Computed properties of Hf4Cu3 (I4/mmm)

This crystal was built from Ti4Ag3 (I4/mmm; itself a constructed crystal) by replacing Ag by Cu, then replacing Ti by Hf.

VASP relaxed the cell in r2SCAN, with PBE PAW potentials (Cu, Hf_pv), a 500 eV cutoff, Gaussian smearing of 0.1 eV. A copy was also relaxed with PBEsol (VASP), the machine-learned potential PET-OMAD-S and SOGGA (VASP).

Computing times, on virtual CPUs of a shared Intel Xeon server
Method | k-points | One run
r2SCAN (VASP) | 11×11×11 | 6.8 min on 8 CPUs
PBEsol (VASP) | 11×11×11 | 6.5 min on 2 CPUs
SOGGA (VASP) | 11×11×11 | 7.8 min on 2 CPUs
PET-OMAD-S | n/a | under 1 s on 1 CPU
One run is the wall time to compute the 7-atom cell from scratch, at fixed geometry with those k-points, plus any analysis of its bands, orbitals and charges, which differs between methods.

SOGGA is a GGA for solids, which keeps the gradient expansion to second order. The density of states is a broadened average over interpolated bands, and can be 20% or more from the value at the Fermi level itself.

Method | Formation energy (eV/atom) | Volume per atom (Å³) | Bulk modulus (GPa) | Density of states at E_F (states/eV per atom)
r2SCAN | −0.150 | 17.42 | n/a | 0.56
PBEsol | −0.155 | 17.05 | n/a | 0.58
PET-OMAD-S | −0.159 | 17.15 | 119 | n/a
SOGGA | −0.149 | 16.95 | n/a | 0.58

It has no band gap in r2SCAN, and the states at the Fermi level are mainly Hf d and Hf p.

At 0 K, PET-OMAD-S finds no imaginary vibration in a supercell of 28 atoms.

{"space_group": "I4/mmm (No. 139)", "abc_angstrom": [3.205, 3.205, 23.73], "angles": [90, 90, 90], "sites": [["Hf", "4e", 0, 0, 0.1579], ["Hf", "4e", 0, 0, 0.4278], ["Cu", "2a", 0, 0, 0], ["Cu", "4e", 0, 0, 0.2757]]}